Relaxed structures from a DFT study of an O vacancy holding one H in amorphous Sn-Zn oxide (Sn:Zn = 1:2)

They can include metastable forms and reference structures, such as a clean host or a free molecule. Learned potentials proposed many of the starting structures, and made any amorphous part.

A periodic cell (HO87Sn22Zn44, charge -1), relaxed in r2SCAN:
154
Lattice="12.6214 0 0 0 12.6214 0 0 0 12.6214" pbc="T T T"
Sn 7.485 2.406 0.183
O 3.743 3.137 0.196
Zn 12.019 2.177 0.385
Zn 1.816 3.525 0.547
O 12.046 6.913 0.627
O 7.422 7.265 0.593
Sn 5.359 8.262 0.666
Zn 10.966 8.494 0.694
Zn 10.049 0.171 0.753
O 3.544 9.374 0.759
Zn 5.33 0.371 0.864
O 10.887 3.626 0.935
O 9.219 11.082 0.921
O 4.629 6.475 0.957
O 8.043 4.136 1.132
Zn 1.565 8.874 1.101
O 8.862 1.586 1.442
Zn 11.998 5.144 1.419
Zn 0.311 11.561 1.41
O 11.697 0.457 1.694
O 6.004 2.114 1.72
O 12.33 9.658 1.754
Sn 4.525 3.535 2.041
O 0.773 2.725 2.18
O 2.72 4.657 2.188
Zn 3.236 6.529 2.16
Sn 9.515 3.344 2.348
Zn 8.551 6.903 2.322
O 9.998 8.202 2.377
O 4.62 12.255 2.435
H 5.589 4.746 2.566
O 1.749 7.656 2.616
O 5.806 8.912 2.583
Zn 8.98 11.134 2.756
O 1.344 12.472 2.831
O 9.757 5.302 3.131
Zn 4.961 10.573 3.147
Zn 3.173 0.536 3.252
Zn 6.92 1.398 3.34
Sn 12.471 1.256 3.378
O 0.005 5.191 3.368
O 7.08 6.284 3.387
O 3.583 2.495 3.526
Sn 11.416 9.106 3.53
O 7.608 12.165 3.493
O 10.772 2.37 3.723
Sn 1.627 3.85 3.665
O 8.118 2.992 3.857
O 10.322 10.661 4.015
O 3.988 7.011 4.071
O 3.171 10.135 4.117
Sn 5.929 7.734 4.196
Zn 7.162 4.625 4.362
Sn 2.307 8.4 4.361
Zn 1.339 11.268 4.399
Sn 11.116 5.748 4.496
O 0.534 9.464 4.54
O 0.977 2.287 4.735
O 10.94 7.698 5.007
O 5.717 10.632 5.035
O 12.416 0.023 5.112
Zn 9.427 2.116 5.101
O 6.098 1.084 5.178
O 2.775 12.578 5.162
O 2.107 4.798 5.328
Zn 4.574 2.314 5.38
O 5.58 4.044 5.413
Sn 7.122 11.986 5.434
Zn 10.725 11.713 5.616
Zn 3.532 5.989 5.713
Zn 3.964 11.132 5.743
O 9.084 0.256 5.776
O 2.654 7.857 6.244
Sn 1.428 1.011 6.304
O 10.989 5.015 6.275
O 7.761 5.479 6.25
Zn 7.286 7.397 6.36
O 3.088 2.275 6.739
O 8.623 8.764 6.663
O 9.429 2.821 6.914
O 11.255 10.351 6.886
Zn 1.669 3.806 6.95
Sn 10.618 8.454 7.095
Sn 6.108 4.501 7.303
O 7.415 11.368 7.344
O 0.435 2.374 7.396
O 4.393 5.589 7.387
Sn 9.353 4.78 7.504
O 12.35 7.58 7.547
O 3.866 10.372 7.469
O 1.4 12.073 7.526
Zn 8.825 0.951 7.565
Zn 4.347 8.55 7.589
Zn 1.485 8.322 7.803
Zn 11.299 2.497 7.979
O 6.219 8.072 7.951
O 5.767 2.807 8.216
O 9.789 6.687 8.155
Zn 12.466 11.05 8.211
O 1.483 5.158 8.299
Zn 4.058 1.964 8.409
Zn 12.215 5.808 8.436
Sn 7.735 9.498 8.402
O 10.524 0.851 8.661
O 7.689 4.575 8.682
O 4.437 0.127 8.885
O 10.827 4.2 8.933
O 3.137 7.725 8.889
O 1.355 9.896 8.939
Sn 2.864 11.395 8.893
Zn 6.323 12.327 8.855
O 9.812 9.174 8.987
Sn 3.191 5.737 9.128
O 7.758 1.076 9.186
Zn 7.109 2.932 9.703
O 6.695 10.592 9.671
O 5.004 5.438 9.94
Zn 6.087 7.051 9.868
O 1.877 0.166 10.072
O 3.494 2.899 10.086
Sn 9.787 7.296 10.13
O 7.801 7.96 10.113
O 11.949 11.137 10.132
O 11.783 6.695 10.204
Sn 9.524 0.809 10.36
O 3.51 10.326 10.552
Zn 10.301 10.344 10.557
Zn 9.996 4.108 10.703
Zn 0.726 9.945 10.821
Zn 5.379 9.995 10.835
O 8.945 11.631 10.841
O 2.405 6.123 10.941
Zn 3.109 8.213 10.882
O 8.916 2.571 11.145
Zn 0.188 0.029 11.151
O 9.218 5.727 11.238
O 5.052 8.069 11.219
Sn 2.844 1.451 11.255
Zn 4.65 4.065 11.283
O 6.546 3.683 11.521
Sn 0.545 6.462 11.645
O 11.06 0.856 11.72
O 9.97 8.712 11.672
O 1.301 8.38 11.796
Zn 8.017 8.708 12.037
O 1.112 1.819 12.129
O 6.827 0.583 12.238
O 3.846 0.158 12.304
O 0.503 4.648 12.436
Zn 7.679 5.488 12.426
Zn 3.104 11.014 12.428
O 1.125 11.199 12.356
Zn 7.706 11.489 12.379
O 6.518 9.905 12.523

A periodic cell (HO87Sn22Zn44, charge -1), relaxed in HSE06:
154
Lattice="12.6214 0 0 0 12.6214 0 0 0 12.6214" pbc="T T T"
Sn 7.475 2.385 0.165
O 3.725 3.134 0.212
Zn 12.003 2.166 0.388
Zn 1.807 3.525 0.557
O 12.031 6.92 0.616
O 7.469 7.322 0.649
Sn 5.345 8.308 0.674
Zn 10.965 8.507 0.702
O 3.546 9.399 0.749
Zn 10.046 0.177 0.764
Zn 5.307 0.386 0.859
O 9.232 11.082 0.945
O 10.894 3.63 0.956
O 4.65 6.53 0.984
O 8.04 4.112 1.101
Zn 1.574 8.873 1.105
O 8.858 1.6 1.434
Zn 12.006 5.153 1.424
Zn 0.304 11.568 1.414
O 11.698 0.471 1.703
O 6.005 2.121 1.719
O 12.338 9.662 1.771
Sn 4.515 3.515 2.04
O 0.777 2.731 2.193
O 2.726 4.653 2.214
Zn 3.261 6.514 2.192
Sn 9.514 3.339 2.34
Zn 8.563 6.964 2.39
O 10.025 8.223 2.402
O 4.611 12.264 2.434
H 5.565 4.756 2.5
O 1.77 7.664 2.622
O 5.802 8.929 2.59
Zn 8.98 11.113 2.778
O 1.33 12.479 2.837
O 9.763 5.302 3.124
Zn 4.965 10.595 3.166
Zn 3.163 0.536 3.256
Zn 6.925 1.392 3.334
Sn 12.472 1.264 3.38
O 0.005 5.194 3.385
O 7.083 6.299 3.404
O 3.59 2.492 3.524
Sn 11.436 9.117 3.54
O 7.621 12.16 3.515
O 10.77 2.363 3.71
Sn 1.622 3.852 3.67
O 8.127 2.999 3.841
O 10.338 10.654 4.024
O 3.994 7.029 4.088
O 3.171 10.134 4.125
Sn 5.92 7.743 4.185
Zn 7.164 4.628 4.362
Sn 2.312 8.41 4.355
Zn 1.337 11.277 4.401
Sn 11.111 5.756 4.484
O 0.545 9.466 4.534
O 0.983 2.284 4.727
O 10.97 7.697 4.998
O 5.717 10.661 5.045
O 12.411 0.04 5.112
Zn 9.428 2.116 5.091
O 6.112 1.087 5.181
O 2.76 12.576 5.166
O 2.119 4.779 5.325
Zn 4.579 2.319 5.383
O 5.589 4.045 5.409
Sn 7.124 11.998 5.441
Zn 10.726 11.709 5.621
Zn 3.51 6.001 5.729
Zn 3.962 11.136 5.747
O 9.079 0.258 5.79
O 2.622 7.846 6.221
Sn 1.424 1.011 6.297
O 10.946 5.037 6.25
O 7.75 5.479 6.261
Zn 7.281 7.401 6.347
O 3.082 2.254 6.738
O 8.638 8.747 6.658
O 9.441 2.835 6.901
O 11.253 10.336 6.89
Zn 1.684 3.792 6.954
Sn 10.617 8.448 7.095
Sn 6.107 4.495 7.288
O 7.411 11.333 7.323
O 0.431 2.369 7.375
O 4.411 5.593 7.392
Sn 9.344 4.786 7.495
O 3.833 10.362 7.463
O 1.402 12.091 7.532
Zn 8.847 0.986 7.568
O 12.336 7.587 7.561
Zn 4.367 8.564 7.61
Zn 1.485 8.33 7.789
Zn 11.303 2.512 7.977
O 6.236 8.076 7.952
O 5.745 2.799 8.166
O 9.784 6.685 8.162
Zn 12.475 11.046 8.207
O 1.502 5.155 8.296
Zn 4.05 1.939 8.411
Sn 7.741 9.483 8.381
Zn 12.224 5.814 8.451
O 10.524 0.879 8.685
O 7.684 4.535 8.654
Zn 6.332 12.294 8.839
O 4.439 0.097 8.858
O 10.817 4.216 8.912
O 3.145 7.724 8.876
O 1.363 9.9 8.934
Sn 2.861 11.393 8.888
O 9.788 9.168 8.975
Sn 3.192 5.75 9.124
O 7.763 1.05 9.178
Zn 7.062 2.877 9.666
O 6.715 10.561 9.655
Zn 6.084 7.036 9.892
O 4.976 5.432 9.956
O 1.877 0.151 10.077
O 3.47 2.863 10.084
Sn 9.791 7.301 10.122
O 7.809 7.934 10.118
O 11.942 11.119 10.122
O 11.782 6.703 10.21
Sn 9.521 0.804 10.367
O 3.515 10.329 10.537
Zn 10.286 10.343 10.54
Zn 9.955 4.092 10.659
Zn 0.734 9.95 10.817
Zn 5.385 9.986 10.819
O 2.372 6.149 10.911
Zn 3.108 8.207 10.879
O 8.951 11.64 10.858
Zn 0.169 0.017 11.137
O 8.935 2.548 11.159
O 9.238 5.729 11.221
O 5.053 8.071 11.23
Sn 2.813 1.444 11.257
Zn 4.643 4.014 11.267
O 6.484 3.494 11.456
Sn 0.535 6.477 11.648
O 11.055 0.841 11.721
O 9.977 8.707 11.659
O 1.297 8.383 11.803
Zn 8.013 8.706 12.017
O 1.099 1.84 12.117
O 3.832 0.173 12.29
O 6.839 0.549 12.28
Zn 3.087 11.027 12.399
O 1.11 11.209 12.354
Zn 7.721 11.474 12.407
O 0.522 4.683 12.452
O 6.512 9.9 12.516
Zn 7.854 5.585 12.553

A periodic cell (HO87Sn22Zn44, charge +1), relaxed in r2SCAN:
154
Lattice="12.6214 0 0 0 12.6214 0 0 0 12.6214" pbc="T T T"
Sn 7.468 2.32 0.17
Zn 11.938 2.143 0.334
O 3.798 3.47 0.49
O 1.175 5.378 0.566
O 11.716 6.965 0.632
Sn 4.843 8.863 0.643
Zn 1.871 3.551 0.691
Zn 5.047 0.599 0.762
Zn 10.832 8.689 0.759
Zn 10.048 0.126 0.862
O 3.233 9.943 0.915
O 11.051 3.742 0.983
O 9.199 11.055 0.959
O 8.063 4.238 1.153
O 4.469 6.929 1.166
O 7.496 7.102 1.232
Zn 1.447 9.109 1.226
O 8.973 1.711 1.367
Zn 0.295 11.675 1.41
Zn 2.602 6.342 1.528
Zn 12.056 5.315 1.637
O 11.734 0.61 1.698
O 6.05 2.222 1.708
H 7.325 4.408 1.769
O 12.286 9.782 1.782
O 0.966 2.802 2.284
Sn 4.755 3.839 2.271
Sn 9.691 3.361 2.4
O 9.966 8.523 2.526
O 5.72 8.956 2.459
O 4.839 12.4 2.524
O 1.846 7.771 2.568
O 3.053 4.93 2.717
Zn 8.847 6.995 2.719
Sn 5.707 6.924 2.794
Zn 9.045 10.897 2.822
O 1.42 12.515 2.812
Zn 6.438 0.964 3.144
O 10.007 5.399 3.135
Zn 3.251 0.612 3.291
Zn 5.128 10.623 3.325
Sn 12.582 1.313 3.418
O 7.655 12.039 3.439
O 0.187 5.242 3.52
O 3.743 2.551 3.599
Sn 11.552 9.187 3.643
O 10.885 2.419 3.777
O 8.283 3.202 3.849
Sn 1.811 3.868 3.819
O 7.308 6.616 4.014
O 10.483 10.777 4.048
O 3.316 10.151 4.131
O 4.326 7.101 4.269
Sn 2.574 8.34 4.316
Zn 1.494 11.24 4.346
O 0.715 9.454 4.525
Zn 7.217 4.584 4.574
Sn 11.298 5.744 4.64
O 1.055 2.306 4.817
O 11.049 7.697 5.033
O 12.5 0.041 5.126
O 6.184 1.179 5.11
Zn 9.433 2.189 5.1
O 5.813 10.758 5.165
O 2.84 12.571 5.169
Sn 7.244 12.11 5.393
Zn 4.633 2.359 5.459
O 5.51 4.218 5.508
O 2.256 4.767 5.516
Zn 3.897 5.726 5.598
O 9.162 0.331 5.747
Zn 10.809 11.768 5.665
Zn 4.017 11.133 5.823
Zn 7.405 7.333 5.872
O 2.689 7.88 6.227
Sn 1.473 0.963 6.329
O 11.034 5.04 6.401
O 7.803 5.396 6.361
O 8.721 8.727 6.358
O 3.138 2.209 6.793
O 11.157 10.313 6.938
O 9.488 2.81 6.958
Zn 1.706 3.747 7.058
Sn 10.579 8.391 7.117
O 6.274 8.138 7.284
O 7.545 11.501 7.296
Zn 4.345 8.423 7.351
O 0.501 2.281 7.494
Sn 6.144 4.594 7.455
O 4.445 5.659 7.519
O 3.893 10.316 7.521
O 1.403 11.961 7.494
Zn 8.869 0.956 7.574
Sn 9.381 4.742 7.598
O 12.329 7.608 7.615
Zn 1.497 8.339 7.717
Sn 7.594 9.55 7.888
Zn 11.351 2.466 8.012
O 5.79 2.812 8.177
Zn 12.472 10.926 8.17
O 9.753 6.652 8.26
Zn 4.114 1.936 8.448
O 1.428 5.104 8.376
Zn 12.227 5.85 8.551
O 10.527 0.838 8.729
O 7.733 4.539 8.819
O 3.18 7.76 8.82
Sn 2.837 11.358 8.868
Zn 6.317 12.262 8.889
O 4.412 0.091 8.954
O 10.885 4.166 8.983
O 9.356 9.032 8.978
O 1.345 9.839 9.039
Sn 3.108 5.785 9.15
O 7.725 1.032 9.172
O 6.643 10.374 9.412
Zn 7.064 2.853 9.714
O 1.64 0.143 10.018
O 11.669 10.921 10.012
O 3.441 2.895 10.079
O 4.784 5.34 10.156
O 11.735 6.86 10.249
Sn 9.65 7.228 10.246
Sn 9.447 0.754 10.375
Zn 9.932 10.258 10.437
Zn 5.856 6.766 10.615
Zn 5.354 9.895 10.602
O 3.494 10.443 10.594
Zn 10.019 3.969 10.68
Zn 2.822 8.397 10.656
O 2.143 6.347 10.829
Zn 0.438 9.884 10.845
O 7.609 7.289 10.916
O 8.75 11.641 10.893
Zn 12.497 12.49 10.903
Sn 2.464 1.56 11.096
O 8.902 2.51 11.194
O 4.708 8.171 11.345
Zn 4.597 3.872 11.413
O 9.568 5.6 11.424
O 6.475 3.458 11.497
O 11.005 0.789 11.724
O 9.744 8.714 11.736
Sn 0.408 6.65 11.772
O 1.203 8.523 11.946
O 0.948 2.449 11.961
O 0.837 11.337 12.244
Zn 2.795 11.307 12.23
O 6.697 0.517 12.334
O 3.427 0.489 12.424
O 6.416 9.915 12.439
Zn 8.046 5.801 12.502
Zn 7.869 8.584 12.471
Zn 7.635 11.483 12.51

A periodic cell (HO87Sn22Zn44, charge +1), relaxed in HSE06:
154
Lattice="12.6214 0 0 0 12.6214 0 0 0 12.6214" pbc="T T T"
Sn 7.465 2.323 0.179
Zn 11.945 2.147 0.347
O 3.81 3.467 0.501
O 1.191 5.385 0.542
O 11.738 6.955 0.623
Sn 4.846 8.857 0.64
Zn 1.883 3.554 0.699
Zn 5.048 0.616 0.765
Zn 10.841 8.663 0.764
Zn 10.046 0.152 0.857
O 3.243 9.929 0.898
O 11.053 3.742 1.006
O 9.193 11.083 0.976
O 8.06 4.235 1.16
O 4.488 6.931 1.168
O 7.495 7.1 1.235
Zn 1.448 9.102 1.222
O 8.975 1.737 1.363
Zn 0.281 11.675 1.415
Zn 2.614 6.337 1.538
Zn 12.081 5.307 1.631
O 11.734 0.614 1.707
O 6.057 2.233 1.716
H 7.326 4.397 1.774
O 12.29 9.778 1.791
O 0.961 2.808 2.293
Sn 4.751 3.839 2.277
Sn 9.695 3.364 2.408
O 9.996 8.494 2.533
O 5.713 8.954 2.45
O 4.833 12.408 2.524
O 1.866 7.773 2.569
O 3.036 4.905 2.706
Zn 8.84 6.992 2.721
Sn 5.704 6.932 2.793
Zn 9.044 10.925 2.835
O 1.407 12.522 2.814
O 10.003 5.399 3.146
Zn 6.419 0.961 3.157
Zn 3.241 0.615 3.295
Zn 5.125 10.625 3.325
Sn 12.583 1.315 3.418
O 0.179 5.239 3.533
O 7.657 12.052 3.466
O 3.749 2.554 3.597
Sn 11.555 9.187 3.641
O 10.886 2.407 3.767
Sn 1.801 3.867 3.82
O 8.3 3.217 3.852
O 7.289 6.623 4.009
O 3.312 10.147 4.127
O 10.482 10.759 4.053
O 4.316 7.094 4.248
Sn 2.578 8.346 4.307
Zn 1.488 11.242 4.343
O 0.717 9.448 4.502
Zn 7.216 4.589 4.572
Sn 11.29 5.761 4.629
O 1.066 2.296 4.803
O 11.074 7.704 5.032
O 12.491 0.054 5.123
O 6.18 1.176 5.126
Zn 9.441 2.186 5.098
O 5.807 10.783 5.158
O 2.82 12.569 5.171
Sn 7.237 12.12 5.404
Zn 4.624 2.365 5.459
O 5.517 4.214 5.518
O 2.267 4.751 5.506
Zn 3.899 5.726 5.601
Zn 10.804 11.759 5.663
O 9.15 0.331 5.764
Zn 4.015 11.141 5.817
Zn 7.408 7.333 5.878
O 2.688 7.878 6.203
Sn 1.466 0.963 6.323
O 10.996 5.067 6.376
O 7.793 5.4 6.369
O 8.738 8.71 6.376
O 3.131 2.192 6.798
O 11.16 10.301 6.945
O 9.492 2.83 6.951
Zn 1.716 3.738 7.056
Sn 10.584 8.388 7.127
O 6.28 8.164 7.274
Zn 4.347 8.441 7.343
O 7.537 11.472 7.28
Sn 6.148 4.581 7.448
O 0.488 2.282 7.463
O 4.467 5.656 7.527
O 3.857 10.318 7.507
O 1.399 11.987 7.508
Zn 8.879 0.991 7.581
Sn 9.378 4.754 7.59
O 12.321 7.61 7.627
Zn 1.499 8.343 7.7
Sn 7.607 9.544 7.889
Zn 11.351 2.481 8.015
O 5.779 2.821 8.185
Zn 12.47 10.935 8.177
O 9.75 6.652 8.275
O 1.451 5.099 8.376
Zn 4.112 1.922 8.454
Zn 12.24 5.852 8.571
O 10.52 0.864 8.75
O 7.733 4.525 8.795
O 3.186 7.759 8.803
O 4.411 0.07 8.931
Sn 2.831 11.362 8.861
Zn 6.322 12.245 8.874
O 10.875 4.179 8.971
O 9.351 9.023 8.979
O 1.349 9.845 9.028
Sn 3.114 5.799 9.14
O 7.728 1.022 9.172
O 6.644 10.357 9.401
Zn 7.062 2.846 9.713
O 1.645 0.135 10.03
O 11.669 10.923 10.017
O 3.444 2.854 10.098
O 4.753 5.346 10.173
O 11.73 6.846 10.267
Sn 9.651 7.22 10.251
Sn 9.441 0.759 10.38
Zn 9.931 10.253 10.437
Zn 5.843 6.768 10.617
Zn 2.827 8.399 10.643
Zn 5.355 9.905 10.607
O 3.491 10.444 10.576
Zn 9.997 3.971 10.663
O 2.122 6.37 10.793
Zn 0.458 9.9 10.837
O 7.61 7.266 10.913
O 8.765 11.65 10.901
Zn 12.488 12.488 10.913
Sn 2.461 1.541 11.109
O 8.894 2.503 11.191
Zn 4.598 3.853 11.41
O 9.565 5.6 11.419
O 4.708 8.177 11.35
O 6.478 3.444 11.502
O 10.998 0.804 11.722
O 9.745 8.7 11.732
Sn 0.417 6.659 11.767
O 1.201 8.524 11.94
O 0.964 2.433 11.978
Zn 2.796 11.298 12.22
O 0.839 11.34 12.251
O 3.439 0.478 12.413
O 6.71 0.525 12.356
O 6.414 9.904 12.441
Zn 8.05 5.792 12.51
Zn 7.862 8.563 12.459
Zn 7.636 11.48 12.511

A periodic cell (HO87Sn22Zn44, charge +1), relaxed in r2SCAN:
154
Lattice="12.6214 0 0 0 12.6214 0 0 0 12.6214" pbc="T T T"
Zn 8.218 5.637 0.121
Sn 7.5 2.372 0.204
Zn 11.964 2.121 0.313
O 3.826 3.456 0.456
O 1.188 5.329 0.502
O 11.71 6.884 0.573
Sn 4.912 8.754 0.639
Zn 1.898 3.515 0.675
Zn 10.842 8.621 0.715
Zn 10.076 0.097 0.803
Zn 5.197 0.502 0.858
O 3.269 9.816 0.857
O 9.242 11.011 0.938
O 11.079 3.708 0.97
O 4.422 6.846 1.145
O 7.574 7.137 1.084
O 8.123 4.088 1.175
Zn 1.451 9.084 1.163
O 8.961 1.594 1.422
Zn 0.311 11.647 1.384
Zn 2.556 6.318 1.505
Zn 12.107 5.255 1.59
O 11.75 0.578 1.674
O 12.287 9.757 1.733
O 6.053 2.201 1.768
Sn 4.755 3.783 2.246
O 0.973 2.783 2.265
Sn 9.643 3.33 2.335
O 4.735 12.226 2.445
O 1.772 7.744 2.538
O 10.046 8.364 2.489
O 5.673 8.801 2.503
O 3.026 4.883 2.671
Zn 8.754 6.993 2.676
Zn 9.075 11.043 2.794
O 1.417 12.509 2.792
Sn 5.532 6.757 2.863
Zn 3.276 0.553 3.193
Zn 6.996 1.405 3.288
O 9.818 5.308 3.26
Zn 5.115 10.55 3.264
Sn 12.583 1.306 3.383
O 7.694 12.165 3.418
O 0.15 5.214 3.488
O 3.717 2.52 3.595
Sn 11.54 9.147 3.589
O 10.891 2.428 3.732
Sn 1.808 3.838 3.806
O 8.233 2.987 3.856
O 7.247 6.581 3.997
O 10.461 10.724 4.024
O 3.274 10.175 4.124
O 4.169 7.076 4.312
Sn 2.489 8.396 4.258
Zn 1.476 11.272 4.337
Zn 7.442 4.604 4.476
O 0.683 9.476 4.49
Sn 11.252 5.717 4.601
O 1.026 2.297 4.813
O 11.074 7.673 5.022
O 12.514 0.011 5.095
Zn 9.556 2.128 5.112
O 5.823 10.684 5.101
O 2.896 0.004 5.152
O 6.217 1.136 5.153
H 4.891 4.503 5.159
Zn 4.522 2.003 5.419
O 5.652 3.972 5.434
Sn 7.235 12.046 5.352
O 2.232 4.713 5.52
Zn 10.819 11.721 5.638
O 9.189 0.28 5.731
Zn 7.401 7.334 5.846
Zn 4.039 11.136 5.769
Zn 3.398 6.141 5.882
O 2.601 7.925 6.205
Sn 1.458 0.942 6.317
O 7.781 5.352 6.323
O 8.725 8.706 6.332
O 11.047 5.011 6.374
O 3.121 2.176 6.803
O 9.494 2.782 6.943
O 11.225 10.286 6.891
Zn 1.69 3.701 7.074
Sn 10.603 8.379 7.074
O 6.294 8.115 7.288
O 7.549 11.458 7.256
O 4.429 5.557 7.445
Zn 4.413 8.52 7.448
Zn 8.867 0.896 7.55
O 0.483 2.25 7.492
Sn 6.168 4.566 7.457
O 3.898 10.353 7.483
O 1.424 11.944 7.477
Sn 9.401 4.721 7.572
O 12.341 7.585 7.613
Zn 1.484 8.335 7.771
Sn 7.642 9.517 7.91
Zn 11.336 2.43 8.025
O 5.802 2.792 8.157
O 9.742 6.647 8.19
Zn 12.491 10.923 8.162
O 1.478 5.129 8.328
Zn 4.116 1.949 8.456
Zn 12.236 5.815 8.512
O 10.522 0.798 8.712
O 7.753 4.512 8.79
O 3.22 7.721 8.787
O 4.428 0.103 8.943
O 9.466 9.073 8.898
Sn 2.863 11.367 8.875
Zn 6.322 12.248 8.856
O 10.888 4.15 8.966
O 1.384 9.84 9.038
O 7.737 1.002 9.151
Sn 3.155 5.743 9.167
O 6.621 10.373 9.367
Zn 7.079 2.807 9.706
O 1.706 0.156 10.006
O 11.733 10.948 10.007
O 3.439 2.927 10.071
O 4.883 5.338 10.092
O 11.716 6.757 10.217
Sn 9.632 7.244 10.166
Sn 9.454 0.733 10.369
Zn 10.005 10.259 10.421
Zn 5.998 6.76 10.503
O 7.624 7.609 10.547
Zn 5.418 9.862 10.638
O 3.542 10.407 10.576
Zn 9.979 3.982 10.653
Zn 2.889 8.373 10.664
O 2.187 6.328 10.817
Zn 0.496 9.906 10.845
O 8.775 11.606 10.874
Zn 12.573 12.511 10.907
Sn 2.574 1.526 11.124
O 8.935 2.488 11.187
O 9.387 5.614 11.299
O 4.78 8.105 11.326
Zn 4.641 3.888 11.39
O 6.473 3.39 11.457
O 11.037 0.767 11.701
Sn 0.413 6.612 11.717
O 9.817 8.699 11.672
O 1.202 8.482 11.895
O 1.01 2.357 11.973
O 0.936 11.334 12.238
Zn 7.903 8.542 12.327
Zn 2.914 11.28 12.267
O 3.582 0.452 12.403
O 6.782 0.534 12.359
O 6.44 9.895 12.456
Zn 7.666 11.469 12.509

A periodic cell (HO87Sn22Zn44, charge +1), relaxed in HSE06:
154
Lattice="12.6214 0 0 0 12.6214 0 0 0 12.6214" pbc="T T T"
Zn 8.237 5.627 0.119
Sn 7.499 2.377 0.215
Zn 11.971 2.121 0.325
O 3.84 3.461 0.475
O 1.2 5.336 0.479
O 11.73 6.876 0.566
Sn 4.92 8.744 0.642
Zn 1.911 3.518 0.685
Zn 10.848 8.599 0.719
Zn 10.074 0.117 0.803
O 3.284 9.799 0.84
Zn 5.19 0.525 0.867
O 11.081 3.705 0.991
O 9.235 11.036 0.954
O 7.596 7.136 1.065
O 8.136 4.082 1.174
O 4.438 6.844 1.153
Zn 1.454 9.079 1.16
O 8.961 1.611 1.422
Zn 0.299 11.648 1.389
Zn 2.564 6.312 1.513
Zn 12.127 5.247 1.585
O 11.75 0.583 1.684
O 12.29 9.754 1.743
O 6.058 2.224 1.779
O 0.969 2.788 2.276
Sn 9.646 3.329 2.339
Sn 4.75 3.789 2.258
O 4.726 12.229 2.444
O 1.79 7.747 2.538
O 10.068 8.345 2.497
O 5.669 8.789 2.499
O 3.007 4.864 2.666
Zn 8.742 6.999 2.67
Zn 9.065 11.049 2.805
O 1.404 12.515 2.796
Sn 5.508 6.755 2.879
Zn 3.267 0.55 3.197
Zn 6.998 1.415 3.299
O 9.816 5.31 3.259
Zn 5.108 10.551 3.264
Sn 12.584 1.309 3.384
O 7.701 12.178 3.446
O 0.142 5.213 3.502
O 3.722 2.525 3.595
Sn 11.54 9.152 3.587
O 10.891 2.415 3.724
Sn 1.798 3.837 3.809
O 8.244 2.997 3.855
O 7.224 6.586 3.987
O 10.456 10.709 4.027
O 3.268 10.164 4.123
O 4.149 7.075 4.307
Sn 2.48 8.397 4.255
Zn 1.469 11.274 4.336
Zn 7.436 4.608 4.469
O 0.68 9.474 4.468
Sn 11.24 5.735 4.585
O 1.036 2.288 4.802
O 11.097 7.68 5.019
O 12.505 0.024 5.094
Zn 9.559 2.125 5.109
O 5.819 10.71 5.095
O 6.218 1.14 5.169
H 4.896 4.497 5.159
O 2.874 12.617 5.154
Zn 4.517 2.013 5.416
O 5.653 3.974 5.439
Sn 7.227 12.059 5.361
O 2.252 4.692 5.513
Zn 10.812 11.713 5.636
O 9.179 0.282 5.751
Zn 7.405 7.334 5.845
Zn 4.033 11.134 5.762
Zn 3.387 6.14 5.89
O 2.569 7.909 6.182
Sn 1.452 0.941 6.31
O 11.004 5.034 6.342
O 7.769 5.354 6.324
O 8.742 8.69 6.342
O 3.118 2.154 6.808
O 9.498 2.802 6.936
O 11.226 10.275 6.897
Zn 1.707 3.689 7.075
Sn 10.608 8.377 7.077
O 7.542 11.431 7.24
O 6.307 8.138 7.28
Sn 6.171 4.558 7.447
O 0.476 2.249 7.465
O 4.456 5.572 7.45
Zn 4.432 8.537 7.463
O 3.857 10.345 7.469
O 1.42 11.968 7.491
Zn 8.877 0.936 7.558
Sn 9.398 4.733 7.562
O 12.331 7.588 7.625
Zn 1.483 8.346 7.756
Sn 7.657 9.513 7.904
Zn 11.339 2.446 8.023
O 5.79 2.807 8.163
O 9.744 6.648 8.199
Zn 12.488 10.931 8.168
O 1.504 5.123 8.328
Zn 4.117 1.931 8.463
Zn 12.25 5.82 8.53
O 10.515 0.828 8.734
O 7.752 4.503 8.764
O 3.229 7.723 8.775
Zn 6.331 12.228 8.845
O 4.429 0.077 8.918
O 10.881 4.164 8.948
O 9.46 9.068 8.893
Sn 2.859 11.368 8.868
O 1.386 9.847 9.03
O 7.737 0.995 9.152
Sn 3.162 5.763 9.161
O 6.622 10.351 9.353
Zn 7.076 2.805 9.705
O 1.71 0.143 10.018
O 11.731 10.948 10.011
O 3.447 2.88 10.093
O 4.853 5.341 10.109
O 11.716 6.747 10.233
Sn 9.635 7.239 10.165
Sn 9.447 0.74 10.374
Zn 10 10.258 10.417
Zn 5.987 6.759 10.51
O 7.632 7.584 10.538
Zn 9.965 3.982 10.632
Zn 5.423 9.869 10.647
O 3.542 10.406 10.558
Zn 2.895 8.375 10.66
O 2.166 6.35 10.784
Zn 0.513 9.92 10.839
O 8.786 11.619 10.881
Zn 12.562 12.505 10.915
Sn 2.565 1.504 11.135
O 8.93 2.484 11.185
O 9.393 5.615 11.286
O 4.784 8.107 11.336
Zn 4.642 3.865 11.391
O 6.479 3.381 11.464
O 11.03 0.779 11.7
Sn 0.42 6.622 11.715
O 9.826 8.688 11.66
O 1.198 8.483 11.892
O 1.026 2.346 11.99
O 0.938 11.335 12.245
Zn 7.904 8.528 12.307
Zn 2.916 11.269 12.257
O 3.587 0.442 12.392
O 6.791 0.544 12.386
O 6.44 9.883 12.459
Zn 7.665 11.47 12.513
